Relaxed structures: F-43m SiGe(110) on R-3m KNdS2(10-11)

6 cells of SiGe(110) on 4 of KNdS2(10-11), with [1-10] along [01-1-1]; the film is strained by −0.3% and −4.7% in the plane and +1.9% along its normal. The learned potential PET-MAD placed the film on the substrate, for up to three pairs of terminations. DFT then relaxed up to 6 Å on each side of the interface, with the rest of the substrate held and the rest of the film rigid, and the same atoms of each slab alone.

The interface (72 Ge, 12 H, 24 K, 24 Nd, 48 S and 72 Si atoms), relaxed in r2SCAN+rVV10:
252
Lattice="-2.0861 7.388 0 -14.6024 -7.388 0 0 0 60.48" pbc="T T F"
K -12.557 -3.388 7.214
K -6.299 4 7.214
S -10.484 -1.319 8.044
S -14.556 -1.229 7.982
S -6.211 -1.229 7.982
S -4.226 6.069 8.044
Nd -14.624 -7.241 9.012
Nd -8.366 0.147 9.012
Nd -12.5 0.258 9.071
Nd -4.156 0.259 9.071
S -12.547 -5.289 9.842
S -6.289 2.099 9.842
S -10.4 2.041 9.905
S -2.056 2.041 9.905
K -10.398 -3.063 10.716
K -14.634 -3.045 10.691
K -6.29 -3.045 10.691
K -4.14 4.325 10.716
S -12.529 -0.776 11.674
S -8.332 -0.783 11.663
S -4.184 -0.776 11.674
S -2.074 6.605 11.663
Nd -14.606 1.043 12.572
Nd -10.424 1.026 12.58
Nd -6.262 1.043 12.572
Nd -2.08 1.026 12.58
S -14.602 -4.631 13.574
S -10.43 -4.631 13.574
S -8.344 2.757 13.574
S -4.172 2.757 13.574
K -12.516 -2.356 14.418
K -8.344 -2.356 14.418
K -6.258 5.032 14.418
K -2.086 5.032 14.418
S -14.602 -0.081 15.263
S -10.43 -0.081 15.263
S -6.258 -0.081 15.263
S -2.086 -0.081 15.263
Nd -14.602 -5.755 16.201
Nd -12.516 1.633 16.201
Nd -8.344 1.633 16.201
Nd -4.172 1.633 16.201
S -12.516 -4.042 17.138
S -8.344 -4.042 17.138
S -6.258 3.346 17.138
S -2.086 3.346 17.138
K -14.602 -1.767 17.983
K -10.43 -1.767 17.983
K -6.258 -1.767 17.983
K -4.172 5.621 17.983
S -14.602 -6.88 18.828
S -12.516 0.508 18.828
S -8.344 0.508 18.828
S -4.172 0.508 18.828
Nd -12.516 -5.167 19.765
Nd -10.43 2.221 19.765
Nd -6.258 2.221 19.765
Nd -2.086 2.221 19.765
S -14.602 -3.453 20.703
S -10.43 -3.453 20.703
S -8.344 3.935 20.703
S -4.172 3.935 20.703
K -12.516 -1.178 21.548
K -8.344 -1.178 21.548
K -4.172 -1.178 21.548
K -2.086 6.21 21.548
S -12.516 -6.291 22.393
S -10.43 1.097 22.393
S -6.258 1.097 22.393
S -2.086 1.097 22.393
Nd -4.18 2.796 23.33
Nd -14.604 -4.579 23.353
Nd -10.418 -4.561 23.378
Nd -8.364 2.831 23.373
S -12.534 -2.792 24.345
S -6.215 4.508 24.288
S -8.393 -2.927 24.365
S -2.087 4.456 24.395
K -14.662 -0.576 24.974
K -6.343 -0.578 24.983
K -2.023 -0.625 25.226
K -10.407 -0.528 25.221
S -4.195 1.574 25.912
S -14.501 -5.663 25.984
S -12.67 1.729 26.029
S -8.33 1.661 25.953
Nd -6.24 3.291 26.891
Nd -12.51 -3.833 26.967
Nd -2.144 3.164 26.973
Nd -8.32 -4.176 27.1
S -6.209 -2.321 27.328
S -10.266 -2.084 27.872
S -4.153 5.069 27.943
K -14.546 0.248 28.215
S -14.788 -2.719 28.357
K -4.39 -0.201 28.579
Ge -8.423 4.065 29.419
Ge -7.827 0.313 29.749
Si -11.674 1.941 29.802
Si -11.008 -2.182 29.919
Ge -2.443 2.006 29.869
Si -6.664 2.478 29.894
Ge -11.795 -4.397 29.99
Si -0.473 0.656 29.963
Ge -3.241 5.748 30.027
Si -1.437 4.168 30.135
Ge -12.291 -0.274 30.43
Si -6.436 -1.416 30.803
Si -3.683 1.684 31.928
Si -4.707 5.316 31.942
Ge -13.87 -6.672 32.041
Ge -9.783 -1.549 32.011
Ge -4.488 -0.582 32.036
Si -8.78 0.617 31.962
Ge -10.565 2.208 31.969
Ge -5.599 3.119 31.954
Si -12.948 -4.505 32.061
Ge -14.728 -2.929 32.094
Si -7.777 -2.853 32.146
Si -13.989 -0.681 32.072
Si -10.981 -1.916 34.046
Si -0.521 0.456 34.048
Ge -7.582 0.751 34.032
Si -11.887 1.833 33.984
Ge -2.39 1.948 33.976
Si -6.771 2.959 34.044
Si -1.542 4.161 34.018
Ge -3.423 5.636 33.986
Ge -11.716 -4.147 34.056
Ge -6.506 -2.896 34.135
Si -5.694 -0.7 34.083
Ge -12.758 -0.362 34.089
Ge -13.824 -6.609 36.038
Si -13.022 -4.414 36.037
Si -7.807 -3.183 36.037
Ge -14.867 -2.915 36.038
Ge -9.652 -1.684 36.038
Si -14.065 -0.72 36.037
Ge -4.437 -0.452 36.038
Si -8.85 0.511 36.037
Si -3.635 1.743 36.037
Ge -10.695 2.01 36.038
Ge -5.48 3.241 36.038
Si -4.678 5.436 36.037
Ge -11.738 -4.147 38.03
Ge -6.523 -2.915 38.03
Si -10.936 -1.951 38.029
Si -5.721 -0.72 38.029
Ge -12.781 -0.452 38.03
Si -0.506 0.511 38.029
Ge -7.566 0.779 38.03
Si -11.979 1.743 38.029
Ge -2.351 2.01 38.03
Si -6.764 2.974 38.029
Si -1.549 4.205 38.029
Ge -3.394 5.704 38.03
Ge -13.824 -6.609 40.022
Si -13.022 -4.414 40.022
Si -7.807 -3.183 40.022
Ge -14.867 -2.915 40.022
Ge -9.652 -1.684 40.022
Si -14.065 -0.72 40.022
Ge -4.437 -0.452 40.022
Si -8.85 0.511 40.022
Si -3.635 1.743 40.022
Ge -10.695 2.01 40.022
Ge -5.48 3.241 40.022
Si -4.678 5.436 40.022
Ge -11.738 -4.147 42.015
Ge -6.523 -2.915 42.015
Si -10.936 -1.951 42.014
Si -5.721 -0.72 42.014
Ge -12.781 -0.452 42.015
Si -0.506 0.511 42.014
Ge -7.566 0.779 42.015
Si -11.979 1.743 42.014
Ge -2.351 2.01 42.015
Si -6.764 2.974 42.014
Si -1.549 4.205 42.014
Ge -3.394 5.704 42.015
Ge -13.824 -6.609 44.007
Si -13.022 -4.414 44.007
Si -7.807 -3.183 44.007
Ge -14.867 -2.915 44.007
Ge -9.652 -1.684 44.007
Si -14.065 -0.72 44.007
Ge -4.437 -0.452 44.007
Si -8.85 0.511 44.007
Si -3.635 1.743 44.007
Ge -10.695 2.01 44.007
Ge -5.48 3.241 44.007
Si -4.678 5.436 44.007
Ge -11.738 -4.147 45.999
Ge -6.523 -2.915 45.999
Si -10.936 -1.951 45.999
Si -5.721 -0.72 45.999
Ge -12.781 -0.452 45.999
Si -0.506 0.511 45.999
Ge -7.566 0.779 45.999
Si -11.979 1.743 45.999
Ge -2.351 2.01 45.999
Si -6.764 2.974 45.999
Si -1.549 4.205 45.999
Ge -3.394 5.704 45.999
Ge -13.827 -6.61 47.986
Si -13.023 -4.414 47.987
Si -7.808 -3.182 47.987
Ge -14.87 -2.916 47.986
Ge -9.655 -1.684 47.986
Si -14.066 -0.72 47.987
Ge -4.44 -0.453 47.986
Si -8.851 0.512 47.987
Si -3.636 1.743 47.987
Ge -10.698 2.01 47.986
Ge -5.483 3.241 47.986
Si -4.679 5.437 47.987
Ge -11.744 -4.149 49.976
Ge -6.529 -2.917 49.976
Si -10.933 -1.949 49.979
Si -5.718 -0.718 49.979
Ge -12.787 -0.455 49.976
Si -0.503 0.513 49.979
Ge -7.572 0.777 49.976
Si -11.976 1.745 49.979
Ge -2.357 2.008 49.976
Si -6.761 2.976 49.979
Si -1.546 4.207 49.979
Ge -3.4 5.702 49.976
Ge -13.813 -6.613 51.953
Si -13.026 -4.41 51.963
Si -7.811 -3.178 51.963
Ge -14.856 -2.919 51.953
Ge -9.641 -1.688 51.953
Si -14.069 -0.715 51.963
Ge -4.426 -0.456 51.953
Si -8.854 0.516 51.963
Si -3.639 1.747 51.963
Ge -10.684 2.006 51.953
Ge -5.469 3.238 51.953
Si -4.682 5.441 51.963
H -12.132 -4.139 53.126
H -6.917 -2.908 53.126
H -13.175 -0.445 53.126
H -7.96 0.786 53.126
H -2.745 2.018 53.126
H -3.788 5.712 53.126
H -14.719 -6.894 53.163
H -15.762 -3.2 53.163
H -10.547 -1.969 53.163
H -5.332 -0.737 53.163
H -11.59 1.726 53.163
H -6.375 2.957 53.163

The slab of R-3m KNdS2(10-11) alone (24 K, 24 Nd and 48 S atoms), relaxed in r2SCAN+rVV10:
96
Lattice="-2.0861 7.388 0 -14.6024 -7.388 0 0 0 34.56" pbc="T T F"
K -12.557 -3.388 6.502
K -6.299 4 6.502
S -10.484 -1.319 7.332
S -14.556 -1.229 7.27
S -6.211 -1.229 7.27
S -4.226 6.069 7.332
Nd -14.624 -7.241 8.3
Nd -8.366 0.147 8.3
Nd -12.5 0.258 8.359
Nd -4.156 0.259 8.359
S -12.547 -5.289 9.13
S -6.289 2.099 9.13
S -10.4 2.041 9.194
S -2.056 2.041 9.194
K -10.398 -3.063 10.004
K -14.634 -3.045 9.979
K -6.29 -3.045 9.979
K -4.14 4.325 10.004
S -12.529 -0.776 10.963
S -8.332 -0.783 10.952
S -4.184 -0.776 10.963
S -2.074 6.605 10.952
Nd -14.606 1.043 11.861
Nd -10.424 1.026 11.868
Nd -6.262 1.043 11.861
Nd -2.08 1.026 11.868
S -14.602 -4.631 12.862
S -10.43 -4.631 12.862
S -8.344 2.757 12.862
S -4.172 2.757 12.862
K -12.516 -2.356 13.707
K -8.344 -2.356 13.707
K -6.258 5.032 13.707
K -2.086 5.032 13.707
S -14.602 -0.081 14.551
S -10.43 -0.081 14.551
S -6.258 -0.081 14.551
S -2.086 -0.081 14.551
Nd -14.602 -5.755 15.489
Nd -12.516 1.633 15.489
Nd -8.344 1.633 15.489
Nd -4.172 1.633 15.489
S -12.516 -4.042 16.427
S -8.344 -4.042 16.427
S -6.258 3.346 16.427
S -2.086 3.346 16.427
K -14.602 -1.767 17.271
K -10.43 -1.767 17.271
K -6.258 -1.767 17.271
K -4.172 5.621 17.271
S -14.602 -6.88 18.116
S -12.516 0.508 18.116
S -8.344 0.508 18.116
S -4.172 0.508 18.116
Nd -12.516 -5.167 19.054
Nd -10.43 2.221 19.054
Nd -6.258 2.221 19.054
Nd -2.086 2.221 19.054
S -14.602 -3.453 19.992
S -10.43 -3.453 19.992
S -8.344 3.935 19.992
S -4.172 3.935 19.992
K -12.516 -1.178 20.836
K -8.344 -1.178 20.836
K -4.172 -1.178 20.836
K -2.086 6.21 20.836
S -12.516 -6.291 21.681
S -10.43 1.097 21.681
S -6.258 1.097 21.681
S -2.086 1.097 21.681
Nd -14.607 -4.588 22.62
Nd -10.426 -4.606 22.624
Nd -8.348 2.801 22.62
Nd -4.168 2.782 22.624
S -12.503 -2.816 23.491
S -8.357 -2.807 23.505
S -6.245 4.572 23.491
S -2.099 4.581 23.504
K -14.64 -0.496 24.497
K -10.391 -0.51 24.519
K -6.297 -0.496 24.499
K -2.047 -0.51 24.518
S -14.633 -5.595 25.253
S -12.49 1.725 25.329
S -4.146 1.726 25.329
S -8.374 1.793 25.253
Nd -12.532 -3.815 26.031
Nd -6.274 3.573 26.031
Nd -8.326 -3.721 26.082
Nd -2.068 3.667 26.082
S -14.555 -2.311 27.11
S -6.211 -2.312 27.111
S -10.474 -2.374 27.151
S -4.216 5.014 27.151
K -12.489 -0.234 27.975
K -4.145 -0.232 27.972

The strained slab of F-43m SiGe(110) alone (72 Ge, 12 H and 72 Si atoms), relaxed in r2SCAN+rVV10:
156
Lattice="-2.0861 7.388 0 -14.6024 -7.388 0 0 0 38.4" pbc="T T F"
Ge -11.994 -4.403 7.458
Ge -6.778 -3.167 7.46
Ge -13.037 -0.709 7.458
Ge -7.821 0.528 7.46
Ge -2.606 1.767 7.46
Ge -3.649 5.461 7.46
Si -11.372 -2.269 8.278
Si -6.156 -1.031 8.279
Si -0.941 0.209 8.278
Si -12.415 1.426 8.278
Si -7.199 2.663 8.279
Si -1.984 3.903 8.277
Si -13.008 -4.349 9.732
Si -7.794 -3.125 9.732
Si -14.051 -0.655 9.732
Si -8.837 0.569 9.732
Si -3.621 1.801 9.731
Si -4.664 5.495 9.732
Ge -13.849 -6.584 9.825
Ge -14.892 -2.89 9.825
Ge -9.679 -1.666 9.826
Ge -4.462 -0.433 9.826
Ge -10.722 2.028 9.826
Ge -5.505 3.261 9.826
Ge -11.768 -4.138 11.786
Ge -6.553 -2.908 11.786
Si -10.951 -1.933 11.837
Si -5.736 -0.703 11.836
Ge -12.811 -0.444 11.787
Si -0.521 0.53 11.835
Ge -7.595 0.786 11.786
Si -11.994 1.761 11.837
Ge -2.381 2.019 11.786
Si -6.779 2.991 11.836
Si -1.563 4.224 11.835
Ge -3.423 5.713 11.786
Ge -13.831 -6.593 13.81
Si -13.029 -4.398 13.809
Si -7.814 -3.166 13.809
Ge -14.874 -2.899 13.81
Ge -9.659 -1.668 13.81
Si -14.072 -0.704 13.809
Ge -4.444 -0.436 13.81
Si -8.857 0.528 13.809
Si -3.642 1.759 13.809
Ge -10.702 2.027 13.81
Ge -5.487 3.258 13.81
Si -4.685 5.453 13.809
Ge -11.745 -4.13 15.802
Ge -6.53 -2.899 15.802
Si -10.943 -1.935 15.802
Si -5.728 -0.704 15.802
Ge -12.788 -0.436 15.802
Si -0.513 0.528 15.802
Ge -7.573 0.795 15.802
Si -11.986 1.759 15.802
Ge -2.358 2.027 15.802
Si -6.771 2.99 15.802
Si -1.556 4.222 15.802
Ge -3.401 5.721 15.802
Ge -13.831 -6.593 17.794
Si -13.029 -4.398 17.794
Si -7.814 -3.166 17.794
Ge -14.874 -2.899 17.794
Ge -9.659 -1.668 17.794
Si -14.072 -0.704 17.794
Ge -4.444 -0.436 17.794
Si -8.857 0.528 17.794
Si -3.642 1.759 17.794
Ge -10.702 2.027 17.794
Ge -5.487 3.258 17.794
Si -4.685 5.453 17.794
Ge -11.745 -4.13 19.787
Ge -6.53 -2.899 19.787
Si -10.943 -1.935 19.787
Si -5.728 -0.704 19.787
Ge -12.788 -0.436 19.787
Si -0.513 0.528 19.787
Ge -7.573 0.795 19.787
Si -11.986 1.759 19.787
Ge -2.358 2.027 19.787
Si -6.771 2.99 19.787
Si -1.556 4.222 19.787
Ge -3.401 5.721 19.787
Ge -13.831 -6.593 21.779
Si -13.029 -4.398 21.779
Si -7.814 -3.166 21.779
Ge -14.874 -2.899 21.779
Ge -9.659 -1.668 21.779
Si -14.072 -0.704 21.779
Ge -4.444 -0.436 21.779
Si -8.857 0.528 21.779
Si -3.642 1.759 21.779
Ge -10.702 2.027 21.779
Ge -5.487 3.258 21.779
Si -4.685 5.453 21.779
Ge -11.745 -4.13 23.772
Ge -6.53 -2.899 23.772
Si -10.943 -1.935 23.771
Si -5.728 -0.704 23.771
Ge -12.788 -0.436 23.772
Si -0.513 0.528 23.771
Ge -7.573 0.795 23.772
Si -11.986 1.759 23.771
Ge -2.358 2.027 23.772
Si -6.771 2.99 23.771
Si -1.556 4.222 23.771
Ge -3.401 5.721 23.772
Ge -13.834 -6.593 25.758
Si -13.03 -4.397 25.759
Si -7.815 -3.166 25.759
Ge -14.877 -2.899 25.758
Ge -9.662 -1.668 25.758
Si -14.073 -0.703 25.759
Ge -4.447 -0.437 25.758
Si -8.858 0.528 25.759
Si -3.643 1.759 25.759
Ge -10.705 2.026 25.758
Ge -5.49 3.257 25.758
Si -4.686 5.453 25.759
Ge -11.751 -4.132 27.748
Ge -6.536 -2.901 27.748
Ge -12.794 -0.438 27.748
Ge -7.579 0.793 27.748
Ge -2.364 2.025 27.748
Ge -3.407 5.718 27.748
Si -10.94 -1.933 27.751
Si -5.725 -0.701 27.751
Si -0.51 0.53 27.751
Si -11.983 1.761 27.751
Si -6.768 2.993 27.751
Si -1.553 4.224 27.751
Ge -13.82 -6.596 29.725
Si -13.033 -4.393 29.735
Si -7.818 -3.162 29.735
Ge -14.863 -2.903 29.725
Ge -9.648 -1.671 29.725
Si -14.076 -0.699 29.735
Ge -4.433 -0.44 29.725
Si -8.861 0.532 29.735
Si -3.646 1.764 29.735
Ge -10.691 2.023 29.725
Ge -5.476 3.254 29.725
Si -4.689 5.458 29.735
H -14.726 -6.878 30.935
H -12.139 -4.122 30.898
H -15.769 -3.184 30.935
H -6.924 -2.891 30.898
H -10.554 -1.952 30.935
H -5.339 -0.721 30.935
H -13.182 -0.428 30.898
H -7.967 0.803 30.898
H -11.597 1.742 30.935
H -2.752 2.034 30.898
H -6.382 2.973 30.935
H -3.795 5.728 30.898
